Relaxed structures: AlAs/Al0.25Ga0.75As0.625Sb0.375 on GaAs(001)

Each layer is strained to the substrate's lattice, and an alloy is one quasirandom cell.

A superlattice of the two layers (Al31As39Ga17Sb9), relaxed in r2SCAN:
96
Lattice="7.9917 0 0 0 7.9917 0 0 0 35.0138" pbc="T T T"
Al 0.027 4.011 0.686
Al 3.972 4.009 0.682
Al 0.01 7.979 0.709
Al 3.989 7.979 0.707
As 2.001 4.005 2.129
As 5.995 4.006 2.082
As 2 7.984 2.131
As 5.995 7.984 2.114
Al 1.999 1.999 3.536
Al 5.995 2.006 3.515
Al 5.995 5.988 3.531
Al 2 5.994 3.552
As 4.002 2.001 4.946
As 7.988 2.001 4.946
As 4.002 5.993 4.958
As 7.988 5.993 4.958
Al 3.999 0.003 6.37
Al 7.99 0.003 6.37
Al 3.998 3.994 6.372
Al 7.991 3.994 6.372
As 1.999 0.002 7.79
As 5.994 0.002 7.791
As 1.998 3.995 7.788
As 5.994 3.995 7.79
Al 1.998 2.001 9.211
Al 5.994 1.999 9.209
Al 1.998 5.992 9.209
Al 5.994 5.993 9.206
As 3.999 2.003 10.629
As 7.989 2.002 10.628
As 3.999 5.99 10.627
As 7.989 5.991 10.626
Al 3.996 0 12.039
Al 7.991 0.001 12.039
Al 4.005 3.996 12.056
Al 7.982 3.996 12.053
As 1.997 0.001 13.452
As 5.993 0.002 13.457
As 1.995 3.995 13.457
As 5.995 3.995 13.498
Al 1.996 1.998 14.872
Al 5.993 1.978 14.903
Al 1.996 5.994 14.866
Al 5.994 6.016 14.898
As 0.015 1.973 16.306
As 3.979 1.977 16.303
As 0.015 6.018 16.296
As 3.978 6.016 16.293
Ga 0.002 4 17.676
Ga 3.994 4.001 17.682
Ga 0.072 7.985 17.775
Al 3.905 7.985 17.752
Sb 1.995 4.006 19.3
Sb 5.997 4.008 19.304
As 2.002 7.983 19.277
Sb 5.984 7.98 19.314
Ga 1.995 1.896 20.798
Ga 1.996 6.099 20.836
Al 5.994 1.997 20.937
Al 5.994 5.995 20.979
As 0.041 1.966 22.277
As 3.954 1.958 22.277
As 0.042 6.03 22.334
As 3.953 6.025 22.335
Ga 0.106 3.971 23.673
Ga 3.896 3.964 23.676
Ga 0.012 0.032 23.78
Al 3.982 0.026 23.774
As 2 0.04 25.2
As 5.989 0.062 25.187
As 1.998 3.945 25.188
Sb 6 3.965 25.204
Ga 1.996 5.983 26.513
Ga 5.994 6.12 26.626
Ga 1.993 1.991 26.7
Ga 5.999 1.898 26.804
As 0.037 1.939 28.196
As 3.959 1.947 28.182
Sb 0.039 6.02 28.183
Sb 3.954 6.031 28.18
Ga 4.003 3.894 29.627
Ga 7.986 3.887 29.636
Ga 0.121 0.074 29.779
Al 3.866 0.102 29.774
As 2.001 0.047 31.337
Sb 5.995 0.032 31.268
Sb 2 3.964 31.25
Sb 5.993 3.958 31.264
Ga 1.998 6.065 32.784
Ga 1.996 1.943 32.865
Al 5.997 5.996 32.88
Al 5.998 1.992 32.954
As 0.024 1.989 34.324
As 3.975 1.986 34.319
As 0.025 6.006 34.266
As 3.975 6.007 34.264
